Relaxed point defects in KGaTe2 (I4/mcm)

Each is one defect in a periodic cell, named by the atoms that it adds and removes. Nearby atoms may have rearranged, and its site needn't be the most stable one. Unless it was free, the lattice is the bulk crystal's, which may come from another functional.

Te in place of one Ga atom (Ga11K12Te25, charge +3), relaxed in r2SCAN:
48
Lattice="4.3176 4.3176 10.5023 -4.3176 -4.3176 10.5023 8.6351 -8.6351 0" pbc="T T T"
K 8.623 -8.6 1.796
K 4.306 -4.306 1.759
Te 5.707 -7.206 3.497
Te 2.909 -1.445 3.465
K 4.214 -4.367 5.245
K 8.438 -8.824 5.282
Ga 8.776 -4.333 5.447
Te 2.717 1.591 6.609
Te 5.669 -10.066 6.942
Te 2.789 -7.174 6.857
Te 5.719 -1.429 6.892
Te 1.357 -2.902 6.967
Te 7.077 -5.778 7.364
Ga 4.296 -8.505 8.496
Ga -0.033 -4.301 8.733
K 4.099 -4.219 8.688
K 0.178 -0.069 8.722
Ga 8.583 -4.274 8.928
Ga 4.82 -0.527 9.14
Te 5.909 -6.954 9.936
Te 2.961 -9.885 10.369
Te 1.4 -5.739 10.472
Te -1.445 -2.864 10.514
Te 5.749 1.404 10.536
Te 10.05 -5.697 10.573
Te 7.177 -2.788 10.563
Te 2.909 -1.456 10.568
Te 4.617 -8.612 12.149
K 8.637 -8.62 12.249
Ga -0.019 -4.331 12.212
K 4.316 -4.325 12.214
Ga 8.6 -4.294 12.286
Ga 4.305 0.018 12.325
Te 7.15 -5.753 13.948
Te 1.422 -2.934 13.944
Te 5.71 -1.426 14.007
Te 2.864 1.434 13.98
Te 3.018 -7.376 14.118
Te 5.964 -10.383 14.714
Ga -0.037 -4.296 15.663
K 4.302 -4.257 15.724
Ga 8.574 -4.327 15.688
Ga 4.268 -0.009 15.736
K 0.148 0.117 15.747
Te 2.866 -1.398 17.504
Te 5.689 -7.203 17.689
K 4.281 -4.184 19.215
K 0.018 -0.098 19.241

Te in place of one Ga atom (Ga11K12Te25, charge +1), relaxed in r2SCAN:
48
Lattice="4.3176 4.3176 10.5023 -4.3176 -4.3176 10.5023 8.6351 -8.6351 0" pbc="T T T"
K 4.301 -4.305 1.757
K 0.022 -0.018 1.759
Te 5.739 -7.217 3.486
Te 2.908 -1.41 3.475
K 4.256 -4.374 5.266
K -0.057 -0.08 5.268
Ga 8.633 -4.32 5.459
Te 5.746 -10.073 6.944
Te 2.888 -7.2 6.944
Te 5.737 -1.428 6.929
Te 2.904 1.428 6.933
Te 1.403 -2.923 6.984
Te 7.212 -5.759 7.149
Ga 4.32 -8.632 8.605
K 4.274 -4.217 8.723
K 0.105 -0.054 8.73
Ga 4.317 -0.007 8.726
Ga 0.005 -4.318 8.752
Ga 8.641 -4.316 8.852
Te 5.815 -7.134 10.216
Te 2.847 -10.11 10.275
Te 1.427 -5.755 10.499
Te -1.425 -2.886 10.497
Te 2.914 -1.408 10.49
Te 5.726 1.403 10.476
Te 10.069 -5.757 10.556
Te 7.199 -2.885 10.554
Te 4.342 -8.62 12.24
Ga -0.001 -4.321 12.229
Ga 4.323 0 12.237
K 4.307 -4.307 12.255
Ga 8.633 -4.322 12.266
K 0.015 -0.01 12.254
Te 7.205 -5.744 13.988
Te 1.412 -2.904 13.96
Te 5.735 -1.42 13.981
Te 2.907 1.418 13.979
Te 5.804 -10.137 14.366
Te 2.834 -7.137 14.354
Ga 0.007 -4.312 15.706
Ga 8.631 -4.322 15.714
Ga 4.314 -0.007 15.729
K 4.367 -4.241 15.771
K 0.067 0.048 15.771
Te 2.912 -1.399 17.504
Te 5.743 -7.201 17.634
K 4.228 -4.277 19.238
K 0.035 -0.093 19.231

Te in place of one Ga atom (Ga11K12Te25, charge +2, atomic moments summing to 0.6 μB), relaxed in r2SCAN:
48
Lattice="4.3176 4.3176 10.5023 -4.3176 -4.3176 10.5023 8.6351 -8.6351 0" pbc="T T T"
K 8.645 -8.529 1.78
K 4.354 -4.309 1.764
Te 2.892 -1.432 3.427
Te 5.7 -7.197 3.499
K 8.469 -8.781 5.248
K 4.208 -4.374 5.248
Ga 8.654 -4.336 5.523
Te 2.683 1.636 6.531
Te 5.712 -10.064 6.948
Te 2.84 -7.178 6.911
Te 5.691 -1.401 6.869
Te 1.384 -2.917 6.958
Te 7.169 -5.743 7.223
Ga 4.332 -8.55 8.561
Ga -0.011 -4.322 8.719
K 4.207 -4.283 8.698
K 0.202 -0.034 8.698
Ga 8.617 -4.279 8.888
Ga 4.821 -0.53 9.136
Te 5.922 -7.083 10.091
Te 2.934 -9.996 10.336
Te 1.425 -5.76 10.451
Te -1.426 -2.89 10.468
Te 7.169 -2.82 10.55
Te 5.756 1.397 10.546
Te 10.043 -5.709 10.591
Te 2.914 -1.474 10.569
Te 4.395 -8.475 12.179
K 4.306 -4.397 12.24
Ga -0.004 -4.343 12.183
K 8.548 -8.64 12.254
Ga 8.592 -4.298 12.296
Ga 4.311 -0.002 12.321
Te 1.42 -2.929 13.912
Te 7.165 -5.739 13.988
Te 5.722 -1.439 14.004
Te 2.88 1.433 13.97
Te 2.865 -7.255 14.338
Te 5.92 -10.248 14.617
Ga -0.073 -4.262 15.63
K 4.332 -4.262 15.747
Ga 8.598 -4.316 15.718
Ga 4.283 -0.01 15.725
K 0.141 0.134 15.742
Te 2.885 -1.414 17.487
Te 5.743 -7.181 17.689
K 4.306 -4.233 19.221
K 0.009 -0.139 19.221

K in place of one Te atom (Ga12K13Te23, charge +1), relaxed in r2SCAN:
48
Lattice="4.3176 4.3176 10.5023 -4.3176 -4.3176 10.5023 8.6351 -8.6351 0" pbc="T T T"
K 4.282 -4.345 1.737
K -0.022 -0.032 1.738
Te 2.904 -1.405 3.486
Te 5.671 -7.283 3.62
K 8.634 -8.606 5.2
K 4.345 -4.308 5.197
Ga 4.287 -0.03 5.263
Ga 4.31 -8.642 5.481
Te 7.225 -5.726 6.912
Te 1.404 -2.924 6.904
Te 5.749 -1.422 6.985
Te 2.905 1.439 6.987
Te 5.709 -10.021 7.29
Te 2.952 -7.24 7.302
K 4.135 -4.082 8.632
K 0.241 -0.182 8.63
Ga 0.023 -4.296 8.723
Ga 8.634 -4.318 8.668
Ga 4.362 0.043 8.724
Ga 4.18 -8.791 9.186
K 6.445 -6.514 10.431
Te 2.525 -10.423 10.528
Te 9.904 -5.852 10.507
Te 1.438 -5.708 10.494
Te 7.098 -3.046 10.504
Te -1.375 -2.862 10.492
Te 2.961 -1.354 10.502
Te 5.759 1.436 10.49
Ga 4.201 -8.773 11.837
Ga 0.014 -4.302 12.261
Ga 8.614 -4.335 12.343
Ga 4.364 0.047 12.265
K 4.144 -4.11 12.362
K 0.209 -0.171 12.362
Te 5.708 -10.025 13.737
Te 2.948 -7.24 13.719
Te 5.749 -1.42 14.001
Te 2.902 1.441 14
Te 7.211 -5.733 14.11
Te 1.4 -2.923 14.067
Ga 4.31 -8.638 15.536
Ga 4.28 -0.034 15.722
K 8.657 -8.608 15.8
K 4.344 -4.289 15.802
Te 5.685 -7.273 17.377
Te 2.907 -1.406 17.516
K 8.591 -8.666 19.267
K 4.286 -4.365 19.267

K in place of one Te atom (Ga12K13Te23, charge +3), relaxed in r2SCAN:
48
Lattice="4.3176 4.3176 10.5023 -4.3176 -4.3176 10.5023 8.6351 -8.6351 0" pbc="T T T"
K 4.179 -4.201 1.723
K 0.117 -0.144 1.721
Te 5.817 -7.139 3.406
Te 2.975 -1.337 3.483
Ga 0.039 -4.275 5.241
K 4.362 -4.175 5.215
K 0.138 0.032 5.215
Ga 4.422 -8.536 5.305
Te 7.339 -5.605 6.962
Te 1.464 -2.861 6.955
Te 5.81 -1.354 6.981
Te 2.969 1.494 6.98
Te 5.755 -10.037 7.061
Te 2.939 -7.2 7.073
Ga 3.385 -9.583 8.053
Ga 0.079 -4.235 8.743
K 4.261 -4.015 8.675
K 0.292 -0.056 8.672
Ga 4.396 0.078 8.723
Ga 8.663 -4.293 8.82
K 5.14 -7.777 10.435
Te 2.645 -10.31 10.503
Te 10.003 -5.8 10.508
Te 1.513 -5.67 10.5
Te 7.17 -2.932 10.503
Te -1.349 -2.793 10.498
Te 3.001 -1.305 10.509
Te 5.791 1.465 10.493
Ga 8.655 -4.296 12.193
Ga 0.071 -4.243 12.256
K 4.267 -4.037 12.327
K 0.266 -0.053 12.33
Ga 4.4 0.087 12.277
Ga 3.403 -9.568 12.925
Te 2.93 -7.202 13.93
Te 5.751 -10.052 13.951
Te 1.463 -2.863 14.03
Te 5.803 -1.355 14.019
Te 2.962 1.493 14.018
Te 7.339 -5.611 14.056
Ga 4.408 -8.545 15.693
Ga 0.048 -4.272 15.758
K 4.36 -4.166 15.787
K 0.146 0.031 15.785
Te 2.976 -1.336 17.53
Te 5.813 -7.146 17.581
K 4.183 -4.205 19.279
K 0.111 -0.143 19.28

K in place of one Te atom (Ga12K13Te23, charge -1), relaxed in r2SCAN:
48
Lattice="4.3176 4.3176 10.5023 -4.3176 -4.3176 10.5023 8.6351 -8.6351 0" pbc="T T T"
K 8.596 -8.509 1.734
K 4.452 -4.359 1.732
Te 5.69 -7.265 3.491
Te 2.903 -1.423 3.482
K 8.554 -8.656 5.209
K 4.315 -4.383 5.204
Ga 8.588 -4.367 5.215
Ga 4.272 -0.051 5.289
Te 5.72 -10.165 6.852
Te 2.801 -7.206 6.85
Te 1.386 -2.933 6.916
Te 5.72 -1.433 7.032
Te 2.878 1.405 7.019
Te 7.155 -5.792 7.079
K 4.128 -4.234 8.611
K 0.068 -0.184 8.617
Ga 0.024 -4.312 8.738
Ga 8.63 -4.319 8.716
Ga 4.336 0.034 8.757
Ga 4.546 -8.413 8.868
Te 2.906 -10.05 10.505
K 6.544 -6.385 10.502
Te 9.986 -5.821 10.499
Te 1.453 -5.725 10.502
Te -1.382 -2.872 10.499
Te 7.138 -2.95 10.499
Te 2.908 -1.384 10.509
Te 5.758 1.443 10.494
Ga 4.562 -8.433 12.122
Ga 4.348 0.036 12.246
Ga 0.015 -4.319 12.262
Ga 8.627 -4.323 12.281
K 4.134 -4.228 12.386
K 0.063 -0.183 12.383
Te 7.153 -5.792 13.927
Te 5.725 -1.437 13.97
Te 2.879 1.405 13.978
Te 2.815 -7.212 14.133
Te 1.387 -2.936 14.07
Te 5.728 -10.177 14.154
Ga 4.268 -0.058 15.709
K 8.565 -8.657 15.792
K 4.302 -4.386 15.793
Ga 8.589 -4.358 15.78
Te 5.689 -7.267 17.494
Te 2.904 -1.419 17.533
K 8.592 -8.501 19.266
K 4.46 -4.36 19.265

K in place of one Te atom (Ga12K13Te23, charge +2, atomic moments summing to 0.6 μB), relaxed in r2SCAN:
48
Lattice="4.3176 4.3176 10.5023 -4.3176 -4.3176 10.5023 8.6351 -8.6351 0" pbc="T T T"
K 4.23 -4.222 1.725
K 0.094 -0.092 1.726
Te 5.815 -7.142 3.483
Te 2.975 -1.337 3.484
Ga 0.041 -4.276 5.238
K 4.369 -4.209 5.224
K 0.1 0.043 5.229
Ga 4.392 -8.569 5.272
Te 5.752 -10.066 7.013
Te 2.917 -7.197 7.022
Te 1.468 -2.858 6.955
Te 5.811 -1.353 6.989
Te 2.971 1.489 6.986
Te 7.299 -5.645 7.052
Ga 3.361 -9.598 8.017
Ga 0.086 -4.236 8.744
K 4.284 -4.039 8.672
K 0.268 -0.035 8.671
Ga 4.405 0.083 8.729
Ga 8.696 -4.253 8.796
K 5.13 -7.793 10.433
Te 2.711 -10.24 10.499
Te 10.036 -5.763 10.504
Te 1.521 -5.666 10.5
Te 7.196 -2.899 10.502
Te -1.336 -2.794 10.5
Te 3.003 -1.306 10.508
Te 5.803 1.479 10.493
Ga 8.683 -4.263 12.209
Ga 0.079 -4.244 12.257
K 4.288 -4.059 12.33
K 0.246 -0.035 12.333
Ga 4.409 0.092 12.271
Ga 3.368 -9.586 12.961
Te 5.734 -10.072 13.995
Te 2.9 -7.212 13.987
Te 7.301 -5.642 13.976
Te 1.468 -2.86 14.033
Te 5.806 -1.353 14.01
Te 2.967 1.491 14.01
Ga 4.37 -8.584 15.736
Ga 0.05 -4.274 15.76
K 4.371 -4.197 15.779
K 0.112 0.044 15.775
Te 5.814 -7.145 17.493
Te 2.978 -1.337 17.53
K 4.237 -4.224 19.276
K 0.089 -0.09 19.274

Ga in place of one Te atom (Ga13K12Te23, charge +1), relaxed in r2SCAN:
48
Lattice="4.3176 4.3176 10.5023 -4.3176 -4.3176 10.5023 8.6351 -8.6351 0" pbc="T T T"
K 4.327 -4.299 1.736
K 0.031 0.019 1.735
Te 5.72 -7.237 3.407
Te 2.953 -1.368 3.467
K 8.627 -8.635 5.225
Ga 0.01 -4.311 5.23
K 4.31 -4.33 5.231
Ga 8.595 -4.349 5.391
Te 5.712 -10.1 6.829
Te 2.819 -7.213 6.796
Te 1.445 -2.883 6.951
Te 5.746 -1.402 7.004
Te 2.92 1.436 6.985
Te 7.173 -5.78 7.105
Ga 4.235 -8.668 8.396
Ga 0.08 -4.272 8.736
K 4.285 -4.204 8.682
K 0.108 -0.029 8.685
Ga 4.352 0.045 8.743
Ga 8.626 -4.327 8.776
Te 3.059 -9.887 10.496
Ga 5.095 -7.674 10.455
Te 10.056 -5.767 10.488
Te 1.509 -5.721 10.491
Te 7.185 -2.895 10.486
Te -1.347 -2.843 10.492
Te 2.947 -1.361 10.501
Te 5.766 1.449 10.489
Ga 0.073 -4.279 12.249
Ga 8.613 -4.339 12.194
Ga 4.361 0.048 12.245
K 4.298 -4.2 12.295
K 0.113 -0.022 12.294
Ga 4.356 -8.559 12.592
Te 7.172 -5.78 13.889
Te 1.448 -2.881 14.014
Te 5.752 -1.4 13.987
Te 2.923 1.444 13.994
Te 5.728 -10.097 14.156
Te 2.833 -7.206 14.185
Ga 8.599 -4.339 15.589
K 4.293 -4.326 15.75
Ga 0.023 -4.304 15.753
K -0.001 -0.011 15.756
Te 5.726 -7.234 17.548
Te 2.953 -1.368 17.533
K 4.322 -4.306 19.241
K 0.019 0.016 19.245

Ga in place of one Te atom (Ga13K12Te23, charge +3), loosely relaxed in r2SCAN:
48
Lattice="4.3176 4.3176 10.5023 -4.3176 -4.3176 10.5023 8.6351 -8.6351 0" pbc="T T T"
K 4.211 -4.222 1.786
K 0.091 -0.098 1.782
Te 5.779 -7.174 3.538
Te 2.962 -1.348 3.502
K 4.311 -4.19 5.248
K 0.123 -0.013 5.249
Ga 0.028 -4.29 5.27
Te 5.718 -9.977 7.044
Te 2.937 -7.205 7.041
Te 1.444 -2.878 7.003
Te 5.785 -1.379 6.997
Te 2.952 1.472 6.993
Te 7.357 -5.6 7.099
Ga 3.309 -9.613 8.092
Ga 5.47 -7.451 8.575
Ga 0.05 -4.267 8.776
K 4.28 -4.039 8.774
K 0.279 -0.032 8.771
Ga 4.363 0.045 8.763
Ga 8.683 -4.277 8.995
Te 1.483 -5.71 10.506
Te -1.38 -2.821 10.507
Te 2.962 -1.346 10.544
Te 5.758 1.436 10.536
Te 2.769 -10.163 10.602
Te 10.064 -5.762 10.627
Te 7.201 -2.878 10.613
Ga 0.048 -4.27 12.242
Ga 8.645 -4.302 12.335
K 4.307 -4.198 12.299
K 0.109 -0.01 12.306
Ga 4.358 0.049 12.303
Ga 3.965 -8.975 12.551
Te 5.784 -10.038 14.02
Te 2.918 -7.143 14.022
Te 1.449 -2.873 13.999
Te 5.768 -1.389 14.041
Te 2.937 1.469 14.048
Te 7.213 -5.728 14.053
Ga 4.376 -8.562 15.713
Ga 8.65 -4.268 15.672
Ga 0.05 -4.272 15.757
K 4.286 -4.175 15.778
K 0.149 -0.025 15.781
Te 2.951 -1.359 17.546
Te 5.797 -7.199 17.668
K 4.139 -4.214 19.324
K 0.109 -0.169 19.327

Ga in place of one Te atom (Ga13K12Te23, charge +2, atomic moments summing to 0.6 μB), relaxed in r2SCAN:
48
Lattice="4.3176 4.3176 10.5023 -4.3176 -4.3176 10.5023 8.6351 -8.6351 0" pbc="T T T"
K 4.273 -4.333 1.746
K 0.082 -0.058 1.739
Te 5.767 -7.238 3.431
Te 2.991 -1.389 3.492
K 4.333 -4.353 5.234
Ga 0.056 -4.312 5.213
K 0.031 0.021 5.221
Ga 8.632 -4.324 5.356
Te 2.801 -7.188 6.79
Te 1.488 -2.878 6.938
Te 5.734 -10.025 6.95
Te 5.792 -1.409 6.994
Te 2.961 1.442 6.981
Te 7.224 -5.764 7.065
Ga 4.089 -8.73 8.426
Ga 0.126 -4.293 8.666
K 4.36 -4.128 8.668
K 0.151 -0.019 8.7
Ga 4.382 0.03 8.741
Ga 8.668 -4.334 8.772
Te 2.911 -10.014 10.495
Ga 4.104 -7.196 10.485
Te 1.574 -5.791 10.493
Te 10.086 -5.773 10.491
Te -1.247 -2.944 10.488
Te 7.218 -2.92 10.488
Te 2.967 -1.364 10.499
Te 5.798 1.437 10.484
Ga 8.66 -4.34 12.207
Ga 4.39 0.037 12.242
Ga 0.115 -4.299 12.313
K 4.366 -4.134 12.311
K 0.142 -0.017 12.28
Ga 4.108 -8.717 12.55
Te 7.225 -5.767 13.926
Te 5.741 -10.026 14.03
Te 1.49 -2.884 14.028
Te 5.791 -1.413 13.989
Te 2.962 1.443 14.001
Te 2.803 -7.189 14.187
Ga 8.639 -4.315 15.621
K 4.319 -4.348 15.748
Ga 0.062 -4.305 15.768
K 0.038 0.018 15.758
Te 5.764 -7.238 17.531
Te 2.991 -1.386 17.503
K 4.278 -4.339 19.235
K 0.078 -0.051 19.243

Ga in place of one Te atom (Ga13K12Te23, charge -2, atomic moments summing to 0.4 μB), loosely relaxed in r2SCAN:
48
Lattice="4.3176 4.3176 10.5023 -4.3176 -4.3176 10.5023 8.6351 -8.6351 0" pbc="T T T"
K 8.589 -8.539 1.737
K 4.448 -4.353 1.733
Te 5.697 -7.262 3.482
Te 2.904 -1.418 3.492
K 8.574 -8.628 5.244
K 4.34 -4.365 5.235
Ga 8.593 -4.362 5.21
Ga 4.307 -0.008 5.254
Te 5.734 -10.135 6.904
Te 2.832 -7.19 6.902
Te 7.18 -5.752 7.043
Te 1.392 -2.913 6.972
Te 5.73 -1.423 7.003
Te 2.893 1.415 7.003
K 8.546 -8.635 8.728
K 4.315 -4.363 8.72
Ga 8.612 -4.327 8.748
Ga 4.317 0.002 8.745
Ga -0.005 -4.311 8.75
Ga 4.513 -8.45 8.889
Te 2.907 -10.054 10.491
Ga 5.928 -6.971 10.466
Te 1.409 -5.746 10.495
Te 10.053 -5.738 10.494
Te -1.436 -2.896 10.495
Te 7.223 -2.866 10.489
Te 2.892 -1.401 10.498
Te 5.744 1.414 10.484
Ga 4.533 -8.451 12.073
Ga -0.01 -4.318 12.238
Ga 8.602 -4.332 12.234
Ga 4.326 0.007 12.239
K 8.529 -8.623 12.254
K 4.328 -4.369 12.255
Te 7.181 -5.749 13.958
Te 1.396 -2.913 13.997
Te 5.733 -1.421 13.983
Te 2.894 1.418 13.976
Te 5.738 -10.135 14.075
Te 2.846 -7.207 14.065
K 8.583 -8.635 15.736
K 4.32 -4.366 15.742
Ga 4.298 -0.013 15.726
Ga 8.594 -4.349 15.776
Te 5.701 -7.265 17.487
Te 2.904 -1.414 17.507
K 8.585 -8.534 19.244
K 4.451 -4.352 19.243

Ga in place of one K atom (Ga13K11Te24, charge +2), relaxed in r2SCAN:
48
Lattice="4.3176 4.3176 10.5023 -4.3176 -4.3176 10.5023 8.6351 -8.6351 0" pbc="T T T"
K 4.227 -4.495 1.691
Te 2.855 -1.188 3.317
Te 5.619 -7.256 3.474
K 8.399 -8.642 5.031
K 4.183 -4.473 5.26
Ga 8.251 -4.165 5.425
Te 5.607 -1.493 6.878
Te 5.682 -10.055 7.006
Te 2.796 -7.257 7.012
Te 7.06 -5.788 7.024
Te 1.305 -2.972 7.024
Te 2.867 1.453 6.969
K 8.65 -8.572 8.642
Ga 0.134 -4.664 8.615
Ga 4.241 -8.668 8.726
K 4.261 -4.292 8.737
Ga 4.263 -0.05 8.711
Ga 8.559 -4.414 8.783
Te 5.699 -7.246 10.441
Te 2.886 -10.105 10.503
Te 1.52 -5.94 10.458
Te 10.012 -5.768 10.496
Te 7.146 -2.954 10.472
Te -1.211 -2.852 10.454
Te 2.854 -1.43 10.493
Te 5.715 1.286 10.461
Ga 4.197 -8.554 12.124
K 8.674 -8.508 12.242
Ga 8.577 -4.372 12.234
Ga 0.424 -4.333 12.153
K 4.42 -4.307 12.239
Ga 4.272 -0.02 12.253
Ga -2.324 -3.313 12.715
Te 2.769 -7.215 13.945
Te 5.698 -9.841 13.988
Te 7.16 -5.77 14.008
Te 1.496 -2.852 13.994
Te 5.687 -1.434 14.019
Te 2.873 1.403 13.998
K 4.327 -4.361 15.737
Ga 8.561 -4.335 15.749
Ga 4.203 -0.06 15.738
Ga 0.018 -4.186 15.763
K 8.648 -8.546 15.889
Te 5.64 -7.323 17.49
Te 2.81 -1.529 17.518
K 4.21 -4.5 19.212
K 0.003 -0.076 19.639

Ga in place of one K atom (Ga13K11Te24, charge +1, atomic moments summing to 0.6 μB), relaxed in r2SCAN:
48
Lattice="4.3176 4.3176 10.5023 -4.3176 -4.3176 10.5023 8.6351 -8.6351 0" pbc="T T T"
K 4.28 -4.41 1.724
Te 2.851 -1.254 3.354
Te 5.65 -7.26 3.495
K 8.47 -8.671 5.073
K 4.224 -4.415 5.251
Ga 8.477 -4.32 5.291
Te 5.63 -1.444 6.899
Te 5.703 -10.078 7.014
Te 7.132 -5.774 6.993
Te 1.355 -2.95 6.99
Te 2.859 1.455 6.976
Te 2.837 -7.268 7.053
K 8.646 -8.578 8.661
Ga 0.057 -4.476 8.685
K 4.294 -4.31 8.74
Ga 4.279 -0.006 8.708
Ga 4.284 -8.691 8.769
Ga 8.579 -4.386 8.762
Te 5.711 -7.236 10.476
Te 1.46 -5.823 10.487
Te 10.011 -5.763 10.499
Te 7.174 -2.929 10.485
Te -1.264 -2.843 10.482
Te 2.882 -1.407 10.485
Te 5.72 1.35 10.477
Te 2.949 -10.129 10.571
Ga 4.29 -8.585 12.221
Ga 8.598 -4.361 12.245
Ga 0.212 -4.29 12.207
K 4.365 -4.314 12.245
Ga 4.287 0.004 12.249
K 8.673 -8.547 12.253
Ga -3.119 -3.677 12.394
Te 5.767 -9.985 13.977
Te 2.839 -7.228 13.981
Te 7.186 -5.759 14.021
Te 1.463 -2.866 13.999
Te 5.704 -1.429 13.999
Te 2.884 1.419 13.988
Ga -0.035 -4.215 15.727
Ga 4.241 -0.035 15.731
K 8.665 -8.583 15.843
K 4.316 -4.344 15.751
Ga 8.586 -4.332 15.776
Te 5.67 -7.307 17.481
Te 2.86 -1.47 17.521
K 4.274 -4.441 19.246
K -0.058 -0.071 19.496

One K vacancy (Ga32K31Te64, charge -1), relaxed in r2SCAN:
127
Lattice="0 17.2702 0 -17.2702 0 0 -8.6351 8.6351 14.003" pbc="T T T"
Te -14.309 1.446 0.023
Te -1.44 2.959 0.019
Te -11.53 7.234 -0.001
Te -2.904 7.218 0.006
Te -5.733 10.036 -0.001
Te -14.36 10.052 0.008
Te -15.83 14.309 0.014
Te -2.961 15.824 0.024
Ga -17.268 4.343 1.748
Ga -8.626 4.325 1.739
K -8.63 8.632 1.749
Ga -17.273 12.932 1.746
Ga -8.639 12.95 1.743
K -8.632 17.267 1.744
K -12.941 4.336 1.75
K -4.328 4.327 1.751
K -17.267 8.631 1.756
Ga -12.947 8.64 1.76
Ga -4.317 8.629 1.76
K -12.948 12.95 1.751
K -4.338 12.938 1.752
Ga -12.933 17.274 1.754
Ga -4.342 17.267 1.754
Te -7.217 2.909 3.492
Te -15.825 2.962 3.476
Te -10.035 5.738 3.499
Te -18.682 5.762 3.508
Te -14.352 7.226 3.516
Te -5.742 7.219 3.509
Te -2.915 10.045 3.517
Te -11.527 10.052 3.51
Te -15.86 11.511 3.506
Te -7.234 11.532 3.502
Te -18.715 14.31 3.476
Te -10.052 14.361 3.497
Te -14.311 15.83 3.485
Te -5.764 15.853 3.51
Te -11.51 18.687 3.512
Te -2.963 18.709 3.486
K -17.271 17.272 4.727
Ga -17.236 4.343 5.231
Ga -8.626 4.315 5.25
K -4.306 4.311 5.244
Ga -17.303 12.931 5.23
K -12.956 12.948 5.244
Ga -12.923 17.235 5.238
K -8.638 17.274 5.247
Ga -4.351 17.303 5.238
K -12.942 4.314 5.253
K -17.272 8.64 5.259
Ga -12.941 8.642 5.268
K -8.639 8.637 5.302
Ga -4.328 8.63 5.267
K -4.318 12.95 5.255
Ga -8.646 12.951 5.254
Te -15.844 5.747 7.015
Te -7.223 5.731 7.012
Te -20.18 7.211 7.009
Te -11.53 7.232 7.027
Te -5.742 10.037 7.025
Te -14.359 10.059 7.012
Te -18.694 11.525 7.012
Te -10.047 11.537 7.018
Te -15.874 14.364 6.958
Te -7.223 14.367 7.001
Te -11.51 15.843 7.017
Te -20.188 15.878 6.966
Te -14.349 18.663 6.968
Te -5.756 18.697 7.02
Te -18.664 20.175 6.956
Te -10.046 20.172 6.997
K -17.264 17.266 8.58
Ga -17.255 12.954 8.729
Ga -21.595 17.265 8.742
Ga -12.942 17.272 8.74
Ga -17.283 21.584 8.728
Ga -21.592 8.619 8.772
K -17.265 8.631 8.751
Ga -12.952 8.645 8.776
K -21.597 12.961 8.754
K -12.957 12.957 8.753
Ga -8.632 12.959 8.766
K -8.629 17.264 8.751
K -21.589 21.594 8.753
K -12.948 21.586 8.752
Ga -8.636 21.581 8.762
K -8.631 8.632 8.924
Te -22.996 7.238 10.546
Te -14.381 7.207 10.492
Te -11.542 10.028 10.547
Te -20.16 10.059 10.487
Te -15.843 11.546 10.491
Te -7.242 11.553 10.54
Te -18.672 14.375 10.476
Te -10.065 14.391 10.487
Te -23.002 15.856 10.507
Te -14.363 15.858 10.488
Te -20.174 18.683 10.49
Te -11.533 18.684 10.503
Te -7.205 20.149 10.484
Te -15.867 20.164 10.477
Te -18.692 22.994 10.493
Te -10.029 22.984 10.536
K -17.272 8.639 12.245
K -21.582 12.956 12.248
Ga -17.262 12.964 12.234
K -17.273 17.273 12.203
Ga -17.273 21.578 12.236
K -12.947 21.579 12.247
Ga -12.977 8.602 12.274
Ga -21.562 8.669 12.273
K -12.948 12.942 12.257
Ga -8.673 12.981 12.267
Ga -21.588 17.28 12.253
Ga -12.946 17.261 12.25
K -8.637 17.273 12.258
K -21.583 21.591 12.257
Ga -8.601 21.555 12.264
K -8.638 8.636 12.786
Te -14.397 10.045 13.997
Te -18.675 11.553 13.986
Te -24.491 14.399 13.993
Te -15.852 14.382 13.991
Te -10.049 20.142 13.992
Te -18.683 20.16 13.993
Te -15.86 22.99 13.99
Te -20.143 24.497 13.999
